Relaxed structures from a DFT study of interstitial H in amorphous In-Zn oxide (In:Zn = 1:5)

They can include metastable forms and reference structures, such as a clean host or a free molecule. Learned potentials proposed many of the starting structures, and made any amorphous part.

A periodic cell (HIn12O78Zn60, charge -1), relaxed in HSE06:
151
Lattice="12.2896 0 0 0 12.2896 0 0 0 12.2896" pbc="T T T"
O 3.898 0.623 0.006
Zn 9.559 5.113 0.022
Zn 5.755 0.07 0.198
Zn 6.823 3.303 0.273
O 0.835 8.035 0.323
O 0.383 1.489 0.576
O 10.515 6.906 0.621
Zn 11.28 8.794 0.551
O 7.087 1.365 0.675
O 9.312 9.536 0.676
O 6.754 10.703 0.877
O 9.876 0.627 0.956
Zn 2.443 5.022 0.967
O 6.617 7.3 0.957
Zn 4.67 7.725 1.235
O 3.003 3.19 1.321
Zn 3.165 11.606 1.291
Zn 7.661 8.908 1.402
O 6.012 4.392 1.595
O 0.689 5.524 1.636
O 11.729 10.535 1.658
Zn 9.853 11.078 1.717
Zn 11.187 1.588 1.955
O 8.81 5.237 2.017
O 3.343 6.517 1.994
Zn 1.454 7.314 1.991
H 4.801 11.788 1.988
Zn 1.512 2.163 2.108
Zn 8.18 0.856 2.184
Zn 6.994 5.882 2.286
Zn 4.664 3.421 2.448
Zn 10.181 6.768 2.479
O 4.77 9.067 2.665
Zn 6.068 10.622 2.722
O 10.997 3.167 3.029
O 2.699 11.195 3.137
O 0.303 0.869 3.176
O 7.415 9.117 3.312
Zn 0.167 4.833 3.387
O 1.294 8.608 3.4
Zn 12.03 9.787 3.434
O 9.103 11.727 3.394
Zn 3.096 9.334 3.503
O 4.638 1.865 3.599
O 8.167 2.142 3.624
O 10.479 8.547 3.633
In 9.249 4.021 3.671
O 1.415 3.202 3.782
Zn 3.428 6.045 3.918
Zn 4.154 12.284 3.946
O 10.721 5.719 4.027
Zn 5.731 8.175 4.078
Zn 9.038 9.85 4.057
O 4.391 4.441 4.259
O 6.012 11.782 4.327
Zn 1.327 12.001 4.256
O 6.798 6.468 4.406
Zn 6.468 1.504 4.522
Zn 12.089 2.342 4.503
O 1.565 5.765 4.614
Zn 9.29 0.815 4.808
In 3.133 2.745 4.868
O 3.643 7.812 4.912
Zn 1.673 7.669 5.07
Zn 10.927 7.366 5.157
O 0.051 10.777 5.208
O 2.789 0.641 5.304
In 6.124 4.72 5.457
O 8.314 4.128 5.669
O 10.873 1.522 5.75
O 6.001 9.044 5.887
In 7.733 7.824 5.978
O 8.649 9.777 5.954
O 7.855 0.667 6.089
O 5.925 2.677 6.064
O 11.545 4.184 6.244
In 6.762 11.085 6.196
O 0.203 7.574 6.297
Zn 11.716 12.214 6.396
Zn 9.836 5.085 6.492
In 0.96 5.26 6.543
O 9.55 7.005 6.513
O 2.249 3.461 6.606
Zn 4.225 8.723 6.621
Zn 0.539 9.484 6.623
O 2.561 9.805 6.722
Zn 2.769 11.794 6.927
O 5.101 5.612 7.008
O 4.874 11.846 7.123
In 7.797 2.468 7.231
Zn 5.049 1.444 7.363
Zn 11.1 2.733 7.453
O 1.033 0.545 7.56
Zn 3.651 4.561 7.61
Zn 9.401 10.23 7.689
O 10.634 11.67 7.921
O 7.371 7.342 8.047
O 2.137 5.669 8.166
O 7.479 10.67 8.202
In 1.946 2.27 8.386
O 4.033 2.756 8.447
O 9.5 2.325 8.499
O 9.968 5.062 8.52
Zn 6.243 5.817 8.536
O 0.38 9.813 8.53
O 7.1 4.073 8.643
O 4.772 9.043 8.582
O 6.588 1.42 8.683
Zn 2.334 9.576 8.702
Zn 6.726 8.998 8.84
O 0.103 3.189 8.947
In 9.261 6.951 8.886
Zn 4.721 11.039 8.911
Zn 0.183 11.68 8.958
O 2.82 11.459 9.12
O 9.829 8.9 9.168
Zn 10.036 0.634 9.27
Zn 5.744 2.921 9.537
Zn 7.145 12.102 9.505
Zn 11.581 4.918 9.579
Zn 8.71 4.024 9.764
Zn 11.803 8.65 9.788
Zn 1.755 6.389 9.9
O 2.387 8.226 10.023
O 12.089 6.736 10.12
Zn 4.3 7.941 10.148
O 5.506 6.422 10.287
O 11.752 0.523 10.423
O 2.132 1.947 10.504
O 5.636 11.467 10.565
O 8.799 12.089 10.558
O 8.617 6.006 10.713
O 7.328 8.913 10.733
Zn 2.814 0.015 10.806
In 9.171 10.008 10.938
In 0.141 2.482 11.037
Zn 4.445 5.098 11.134
O 11.321 10.019 11.187
O 5.203 3.356 11.299
O 2.607 5.322 11.331
Zn 7.131 7.001 11.381
O 11.431 4.292 11.467
O 8.571 3.3 11.584
Zn 5.837 9.857 11.676
Zn 8.752 1.353 11.816
Zn 2.211 9.087 11.802
Zn 3.516 2.476 11.864
O 4.235 8.799 11.953
O 1.929 11.022 12.121
Zn 12.18 6.153 12.172
In 12.226 11.696 12.246

A periodic cell (HIn12O78Zn60, charge -1), relaxed in r2SCAN:
151
Lattice="12.2896 0 0 0 12.2896 0 0 0 12.2896" pbc="T T T"
Zn 9.547 5.123 0.015
Zn 5.746 0.065 0.146
O 3.857 0.471 0.11
Zn 6.852 3.287 0.289
O 0.795 8.001 0.326
O 0.379 1.553 0.604
O 10.466 6.954 0.621
Zn 11.267 8.811 0.562
O 7.107 1.316 0.682
O 9.21 9.588 0.704
O 10.008 0.544 0.88
Zn 2.422 5.001 0.974
O 6.618 7.262 0.981
O 6.492 10.735 1.066
Zn 2.793 11.492 1.113
H 2.826 9.713 1.188
O 3.009 3.168 1.343
Zn 4.668 7.681 1.272
Zn 7.688 8.797 1.484
O 6.026 4.362 1.605
O 0.66 5.515 1.637
O 11.734 10.51 1.666
Zn 9.856 11.047 1.771
Zn 11.169 1.607 1.984
O 8.802 5.225 1.981
O 3.315 6.493 2.024
Zn 1.419 7.307 2.019
Zn 1.512 2.137 2.141
Zn 8.084 0.742 2.212
Zn 6.979 5.864 2.336
Zn 4.677 3.384 2.448
Zn 10.178 6.764 2.475
O 4.789 8.966 2.811
Zn 2.987 9.519 2.886
Zn 6.179 10.386 2.942
O 11.009 3.183 3.048
O 2.79 11.47 3.046
O 0.258 0.86 3.219
Zn 0.131 4.823 3.384
O 1.363 8.668 3.419
O 7.535 8.968 3.406
O 9.072 11.734 3.402
Zn 12.066 9.826 3.457
O 4.687 1.816 3.587
O 8.18 2.108 3.594
O 10.555 8.553 3.643
In 9.22 4.011 3.651
O 1.437 3.186 3.803
Zn 3.335 5.941 3.925
O 10.673 5.727 4.033
Zn 9.129 9.844 4.073
Zn 4.196 12.274 4.081
O 4.384 4.39 4.244
Zn 5.433 7.941 4.274
O 6.03 11.746 4.292
Zn 1.359 12.044 4.282
O 6.757 6.41 4.38
Zn 6.492 1.509 4.522
Zn 12.101 2.379 4.555
O 1.47 5.822 4.56
Zn 9.315 0.829 4.815
In 3.164 2.723 4.898
Zn 1.796 7.766 5.083
Zn 10.992 7.366 5.157
O 3.705 7.493 5.177
O 0.096 10.8 5.225
O 2.812 0.631 5.384
In 6.108 4.689 5.472
O 8.313 4.103 5.67
O 10.864 1.54 5.774
In 7.75 7.847 5.869
O 5.984 9.032 5.899
O 8.67 9.819 5.952
O 7.846 0.664 6.063
O 5.895 2.642 6.071
O 11.577 4.18 6.219
In 6.778 11.063 6.215
O 0.261 7.596 6.29
Zn 9.857 5.087 6.433
Zn 11.725 12.231 6.409
In 0.976 5.331 6.537
O 9.565 7.013 6.468
O 2.256 3.503 6.613
Zn 4.226 8.632 6.723
Zn 0.563 9.5 6.653
O 2.578 9.769 6.761
O 5.119 5.578 7.044
Zn 2.781 11.767 6.987
O 4.921 11.816 7.121
In 7.792 2.464 7.232
Zn 5.029 1.414 7.389
Zn 11.102 2.774 7.476
O 1.013 0.554 7.596
Zn 3.647 4.581 7.649
Zn 9.417 10.218 7.694
O 10.614 11.684 7.92
O 7.372 7.325 7.992
O 2.142 5.699 8.203
O 7.493 10.64 8.237
In 1.949 2.29 8.387
O 9.499 2.345 8.504
O 4.046 2.753 8.463
O 9.982 5.042 8.478
Zn 6.277 5.795 8.546
O 4.787 9.002 8.621
O 0.385 9.855 8.562
O 6.583 1.399 8.693
O 7.112 4.043 8.664
In 9.265 6.937 8.837
Zn 6.741 8.949 8.844
Zn 2.339 9.595 8.762
Zn 4.79 11.001 8.928
O 0.116 3.233 8.963
Zn 0.132 11.709 8.993
O 9.828 8.89 9.141
O 2.911 11.483 9.062
Zn 9.987 0.651 9.262
Zn 7.155 12.093 9.512
Zn 5.754 2.907 9.563
Zn 11.593 4.961 9.557
Zn 8.738 4.008 9.766
Zn 11.792 8.678 9.802
Zn 1.745 6.413 9.94
O 12.071 6.77 10.106
O 2.381 8.25 10.084
Zn 4.298 7.858 10.151
O 5.508 6.329 10.295
O 11.679 0.62 10.391
O 2.156 1.96 10.532
O 5.677 11.424 10.608
O 8.789 12.081 10.578
Zn 2.737 0.047 10.742
O 8.611 5.981 10.692
O 7.302 8.868 10.759
In 9.119 9.973 10.924
In 0.147 2.545 11.059
Zn 4.417 5.01 11.132
O 11.228 10.014 11.196
O 5.197 3.265 11.343
O 2.586 5.297 11.338
Zn 7.111 6.946 11.397
O 11.396 4.354 11.464
O 8.577 3.266 11.59
Zn 8.796 1.335 11.834
Zn 5.837 9.809 11.755
O 1.656 11.106 11.814
Zn 3.527 2.374 11.938
O 4.316 8.661 11.927
Zn 2.221 9.102 11.881
Zn 12.151 6.183 12.173
In 12.005 11.787 12.216

A periodic cell (HIn12O78Zn60, charge -1), relaxed in HSE06:
151
Lattice="12.2896 0 0 0 12.2896 0 0 0 12.2896" pbc="T T T"
Zn 9.543 5.123 0.021
O 3.865 0.47 0.111
Zn 5.755 0.054 0.151
Zn 6.831 3.276 0.283
O 0.788 8.009 0.327
O 0.366 1.529 0.586
O 10.467 6.946 0.63
Zn 11.257 8.811 0.558
O 7.097 1.318 0.682
O 9.206 9.601 0.692
O 9.94 0.587 0.93
Zn 2.425 5.007 0.968
O 6.619 7.267 0.981
O 6.465 10.708 1.064
Zn 2.828 11.468 1.108
H 2.859 9.699 1.191
O 3.007 3.169 1.339
Zn 4.671 7.704 1.276
Zn 7.663 8.833 1.471
O 6.024 4.353 1.612
O 0.667 5.516 1.635
O 11.732 10.527 1.654
Zn 9.859 11.058 1.76
Zn 11.185 1.609 1.974
O 8.803 5.221 2.01
O 3.323 6.495 2.025
Zn 1.433 7.307 2.005
Zn 1.515 2.137 2.13
Zn 8.157 0.802 2.198
Zn 6.981 5.86 2.322
Zn 4.668 3.392 2.462
Zn 10.17 6.764 2.486
O 4.793 8.964 2.826
Zn 2.994 9.521 2.907
Zn 6.177 10.391 2.955
O 2.811 11.469 3.046
O 11.005 3.179 3.051
O 0.283 0.862 3.2
Zn 0.138 4.826 3.382
O 1.367 8.662 3.412
O 7.531 8.974 3.397
Zn 12.067 9.811 3.448
O 9.095 11.726 3.41
O 4.681 1.83 3.612
O 8.19 2.122 3.61
O 10.55 8.556 3.64
In 9.237 4.017 3.67
O 1.437 3.184 3.8
Zn 3.345 5.945 3.928
O 10.684 5.721 4.034
Zn 4.194 0.002 4.099
Zn 9.116 9.842 4.079
O 4.384 4.388 4.264
Zn 5.449 7.947 4.286
O 6.027 11.749 4.305
Zn 1.374 12.041 4.271
O 6.761 6.41 4.406
Zn 6.5 1.509 4.528
Zn 12.101 2.357 4.529
O 1.482 5.809 4.57
Zn 9.309 0.823 4.824
In 3.148 2.729 4.895
Zn 1.797 7.749 5.069
Zn 10.982 7.362 5.158
O 3.709 7.499 5.175
O 0.111 10.804 5.216
O 2.806 0.644 5.393
In 6.11 4.69 5.478
O 8.316 4.107 5.67
O 10.881 1.53 5.768
In 7.747 7.846 5.888
O 5.996 9.037 5.909
O 8.659 9.809 5.957
O 7.846 0.663 6.074
O 5.921 2.652 6.075
O 11.564 4.205 6.248
In 6.778 11.066 6.216
O 0.264 7.6 6.271
Zn 11.737 12.225 6.41
Zn 9.84 5.098 6.459
In 0.971 5.32 6.527
O 9.556 7.021 6.47
O 2.245 3.488 6.609
Zn 0.571 9.496 6.647
Zn 4.227 8.65 6.714
O 2.579 9.774 6.764
O 5.121 5.555 7.048
Zn 2.782 11.767 6.991
O 4.925 11.82 7.117
In 7.792 2.463 7.236
Zn 5.044 1.42 7.379
Zn 11.107 2.768 7.467
O 1.018 0.556 7.609
Zn 3.634 4.572 7.633
Zn 9.41 10.216 7.696
O 10.618 11.677 7.915
O 7.378 7.323 7.999
O 2.12 5.675 8.189
O 7.487 10.645 8.229
In 1.941 2.291 8.389
O 9.498 2.34 8.487
O 4.028 2.739 8.451
O 9.968 5.059 8.5
Zn 6.277 5.794 8.543
O 4.794 9.005 8.62
O 0.379 9.846 8.558
O 6.587 1.402 8.69
O 7.106 4.039 8.663
Zn 6.745 8.953 8.84
Zn 2.329 9.602 8.762
In 9.252 6.941 8.859
Zn 4.784 10.997 8.917
O 0.113 3.215 8.969
Zn 0.127 11.703 8.987
O 2.912 11.481 9.068
O 9.817 8.884 9.153
Zn 9.992 0.647 9.251
Zn 5.738 2.904 9.545
Zn 7.152 12.093 9.508
Zn 11.58 4.946 9.571
Zn 8.721 4.017 9.769
Zn 11.787 8.669 9.798
Zn 1.743 6.409 9.924
O 12.073 6.758 10.112
Zn 4.296 7.862 10.143
O 2.383 8.242 10.066
O 5.505 6.333 10.288
O 11.674 0.602 10.404
O 2.146 1.957 10.53
O 5.674 11.432 10.599
O 8.791 12.082 10.569
Zn 2.746 0.049 10.746
O 8.605 5.993 10.703
O 7.31 8.884 10.755
In 9.123 9.982 10.925
In 0.142 2.525 11.051
Zn 4.421 5.017 11.131
O 11.225 10.015 11.193
O 5.186 3.268 11.328
O 2.595 5.308 11.336
Zn 7.099 6.963 11.393
O 11.404 4.327 11.467
O 8.566 3.275 11.589
Zn 5.826 9.813 11.73
Zn 8.774 1.34 11.825
O 1.672 11.094 11.812
Zn 3.525 2.37 11.936
O 4.313 8.659 11.918
Zn 2.217 9.089 11.867
Zn 12.147 6.18 12.179
In 12.037 11.764 12.207

A periodic cell (HIn12O78Zn60, charge -1), relaxed in r2SCAN:
151
Lattice="12.2896 0 0 0 12.2896 0 0 0 12.2896" pbc="T T T"
Zn 9.574 5.086 0.012
Zn 5.76 0.085 0.095
O 3.861 0.461 0.191
Zn 6.9 3.195 0.29
O 0.779 7.98 0.29
O 0.385 1.452 0.64
O 10.466 6.908 0.616
Zn 11.223 8.772 0.583
O 7.126 1.284 0.703
O 9.189 9.572 0.705
O 9.94 0.563 0.972
O 6.525 7.294 0.952
O 6.43 10.696 0.955
Zn 2.397 4.973 1.118
Zn 4.557 7.721 1.237
O 5.861 4.498 1.343
Zn 2.819 11.552 1.27
O 2.992 3.132 1.375
Zn 7.558 8.896 1.384
O 0.636 5.536 1.646
O 11.715 10.481 1.683
Zn 9.848 11.026 1.78
Zn 11.189 1.578 2.021
O 8.721 5.186 1.987
Zn 1.406 7.334 2.005
O 3.286 6.528 2.09
Zn 8.173 0.771 2.214
Zn 1.516 2.135 2.199
Zn 6.941 5.901 2.286
Zn 4.662 3.445 2.447
Zn 10.138 6.748 2.463
O 4.722 9.062 2.686
Zn 6.085 10.531 2.829
O 11.004 3.187 3.039
O 2.832 11.269 3.112
O 0.307 0.893 3.247
O 7.378 9.038 3.316
Zn 0.131 4.855 3.416
O 1.283 8.667 3.386
O 9.039 11.683 3.419
Zn 3.07 9.345 3.546
Zn 11.998 9.813 3.503
O 4.677 1.876 3.576
O 8.163 2.119 3.601
O 10.45 8.55 3.584
In 9.22 4.007 3.676
O 1.435 3.234 3.84
O 10.64 5.733 4.032
Zn 3.333 6.047 4.008
Zn 4.165 0.05 4.094
Zn 5.648 8.096 4.098
Zn 9.001 9.783 4.054
O 4.399 4.472 4.219
O 5.985 11.759 4.28
Zn 1.375 12.049 4.297
O 6.747 6.426 4.382
Zn 6.48 1.524 4.513
Zn 12.069 2.455 4.605
O 1.453 5.826 4.634
Zn 9.292 0.768 4.822
In 3.162 2.81 4.954
O 3.581 7.825 4.97
Zn 10.858 7.398 5.145
Zn 1.583 7.726 5.112
O 0.081 10.864 5.197
O 2.806 0.684 5.366
In 6.087 4.714 5.519
O 8.278 4.098 5.687
O 10.82 1.491 5.75
O 5.968 9 5.888
O 7.798 0.637 6.043
In 7.694 7.772 6.023
O 8.629 9.741 5.953
O 5.864 2.651 6.061
O 11.557 4.048 6.142
O 0.06 7.845 6.237
In 6.759 11.035 6.198
Zn 11.761 12.27 6.441
Zn 9.873 5.019 6.452
O 9.525 6.937 6.514
In 0.9 5.31 6.642
O 2.332 3.635 6.689
Zn 4.19 8.732 6.666
Zn 0.531 9.636 6.682
O 2.559 9.874 6.75
Zn 2.727 11.867 7.04
O 5.076 5.625 7.094
O 4.883 11.743 7.098
In 7.768 2.442 7.229
Zn 5.039 1.337 7.349
Zn 11.063 2.691 7.465
O 1.054 0.653 7.628
Zn 9.401 10.212 7.679
Zn 3.743 4.546 7.872
O 10.642 11.646 7.92
O 7.372 7.287 8.103
O 7.461 10.592 8.225
O 9.46 2.275 8.511
In 1.964 2.509 8.546
O 4.081 2.581 8.451
O 9.949 4.967 8.482
Zn 6.254 5.76 8.641
O 0.43 9.889 8.621
O 6.592 1.351 8.659
O 7.073 4.005 8.683
O 4.717 8.93 8.652
Zn 2.38 9.535 8.738
In 9.332 6.898 8.87
Zn 6.676 8.922 8.883
Zn 4.742 10.956 8.901
O 12.263 3.087 9.018
Zn 0.233 11.763 8.994
Zn 1.44 6.422 9.08
O 9.789 8.896 9.151
O 2.86 11.422 9.152
Zn 10.013 0.598 9.269
O 2.45 4.764 9.296
Zn 11.58 4.869 9.548
Zn 7.142 12.055 9.491
Zn 5.713 2.835 9.565
Zn 8.715 3.953 9.758
Zn 11.748 8.703 9.767
O 2.323 7.984 9.858
O 11.952 6.767 10.009
Zn 4.195 7.604 10.183
O 5.584 6.291 10.424
O 11.689 0.516 10.457
O 2.134 1.893 10.632
O 5.612 11.451 10.571
O 8.773 12.062 10.576
O 8.646 5.964 10.716
H 2.829 5.072 10.762
O 7.252 8.916 10.794
Zn 2.795 12.272 10.834
In 9.111 9.975 10.932
In 0.106 2.462 11.113
O 11.238 9.972 11.228
O 5.266 3.114 11.374
Zn 7.195 7.002 11.394
O 11.455 4.344 11.487
O 8.63 3.241 11.606
O 3.11 5.435 11.676
Zn 2.122 8.956 11.66
Zn 5.671 9.803 11.66
Zn 8.824 1.3 11.828
Zn 4.989 5.032 11.827
Zn 3.538 2.388 11.945
O 4.102 8.704 11.896
O 1.81 10.932 12.023
Zn 12.166 6.186 12.114
In 12.106 11.684 12.251

A periodic cell (HIn12O78Zn60, charge -1), relaxed in HSE06:
151
Lattice="12.2896 0 0 0 12.2896 0 0 0 12.2896" pbc="T T T"
Zn 9.587 5.082 0
Zn 5.758 0.076 0.099
O 3.862 0.461 0.193
Zn 6.889 3.18 0.276
O 0.78 7.991 0.301
O 0.376 1.44 0.623
O 10.469 6.902 0.622
Zn 11.221 8.774 0.581
O 7.121 1.278 0.703
O 9.182 9.585 0.691
O 9.914 0.585 0.99
O 6.531 7.297 0.951
O 6.4 10.686 0.965
Zn 2.405 4.981 1.118
Zn 4.563 7.733 1.246
O 5.857 4.486 1.337
Zn 2.829 11.54 1.266
O 2.994 3.136 1.376
Zn 7.55 8.916 1.381
O 0.641 5.535 1.643
O 11.715 10.498 1.674
Zn 9.852 11.037 1.767
Zn 11.201 1.577 2.013
O 8.72 5.179 2.01
Zn 1.416 7.329 2.002
O 3.295 6.526 2.096
Zn 8.195 0.801 2.216
Zn 1.512 2.153 2.191
Zn 6.943 5.888 2.259
Zn 4.653 3.456 2.461
Zn 10.125 6.744 2.468
O 4.72 9.05 2.706
Zn 6.078 10.517 2.848
O 10.994 3.184 3.04
O 2.853 11.269 3.111
O 0.326 0.905 3.233
O 7.376 9.033 3.314
Zn 0.13 4.864 3.416
O 1.289 8.666 3.38
O 9.047 11.679 3.415
Zn 12 9.802 3.498
O 4.672 1.891 3.6
O 8.164 2.128 3.61
O 10.439 8.559 3.569
Zn 3.071 9.344 3.571
In 9.227 4.008 3.687
O 1.435 3.239 3.84
O 10.636 5.73 4.033
Zn 3.329 6.048 4.018
Zn 4.166 0.065 4.105
Zn 5.652 8.094 4.115
Zn 8.988 9.788 4.057
O 4.4 4.472 4.24
O 5.983 11.76 4.29
Zn 1.389 12.058 4.281
O 6.744 6.427 4.419
Zn 6.484 1.526 4.524
Zn 12.062 2.456 4.594
O 1.453 5.819 4.642
Zn 9.282 0.765 4.826
In 3.146 2.814 4.95
O 3.571 7.827 4.984
Zn 10.834 7.406 5.14
Zn 1.567 7.712 5.105
O 0.095 10.883 5.184
O 2.805 0.697 5.37
In 6.087 4.714 5.532
O 10.824 1.483 5.743
O 8.283 4.099 5.682
O 5.971 9.006 5.897
In 7.684 7.773 6.032
O 8.616 9.732 5.955
O 7.794 0.634 6.052
O 5.893 2.662 6.069
O 11.555 4.049 6.139
O 0.037 7.895 6.196
In 6.754 11.038 6.202
Zn 11.768 12.273 6.439
Zn 9.873 5.025 6.455
O 9.506 6.939 6.513
In 0.904 5.294 6.646
O 2.333 3.614 6.686
Zn 4.189 8.742 6.67
Zn 0.537 9.654 6.675
O 2.562 9.885 6.756
Zn 2.724 11.876 7.047
O 5.083 5.602 7.106
O 4.889 11.749 7.101
In 7.775 2.442 7.231
Zn 5.063 1.343 7.346
Zn 11.076 2.693 7.46
O 1.055 0.659 7.636
Zn 9.396 10.205 7.678
Zn 3.729 4.534 7.867
O 10.642 11.639 7.911
O 7.373 7.288 8.103
O 7.459 10.595 8.216
O 4.075 2.562 8.447
O 9.465 2.272 8.493
O 9.953 4.98 8.49
In 1.968 2.524 8.56
Zn 6.261 5.757 8.645
O 0.42 9.886 8.619
O 6.609 1.353 8.658
O 7.077 4 8.681
O 4.728 8.935 8.657
Zn 2.366 9.543 8.736
In 9.318 6.894 8.868
Zn 6.684 8.927 8.881
Zn 4.73 10.955 8.898
O 12.268 3.077 9.024
Zn 1.458 6.417 9.05
Zn 0.229 11.762 8.986
O 9.782 8.88 9.157
O 2.856 11.421 9.162
Zn 10.015 0.591 9.256
O 2.461 4.74 9.314
Zn 7.141 12.051 9.488
Zn 5.708 2.829 9.551
Zn 11.585 4.869 9.554
Zn 8.716 3.954 9.753
O 2.328 7.988 9.847
Zn 11.746 8.688 9.761
O 11.98 6.755 10.029
Zn 4.199 7.616 10.181
O 5.584 6.292 10.424
O 11.687 0.506 10.462
O 2.125 1.892 10.635
O 5.613 11.453 10.566
O 8.778 12.055 10.566
O 8.647 5.973 10.713
H 2.823 5.056 10.755
O 7.263 8.927 10.792
Zn 2.792 12.276 10.84
In 9.12 9.975 10.928
In 0.102 2.449 11.105
O 11.235 9.969 11.225
O 5.263 3.108 11.362
Zn 7.19 7.013 11.385
O 11.457 4.319 11.488
O 8.624 3.239 11.598
O 3.105 5.415 11.669
Zn 2.125 8.941 11.654
Zn 5.674 9.806 11.65
Zn 8.811 1.293 11.829
Zn 4.979 5.019 11.808
Zn 3.535 2.387 11.947
O 4.106 8.704 11.899
O 1.811 10.928 12.025
Zn 12.168 6.192 12.112
In 12.121 11.669 12.239
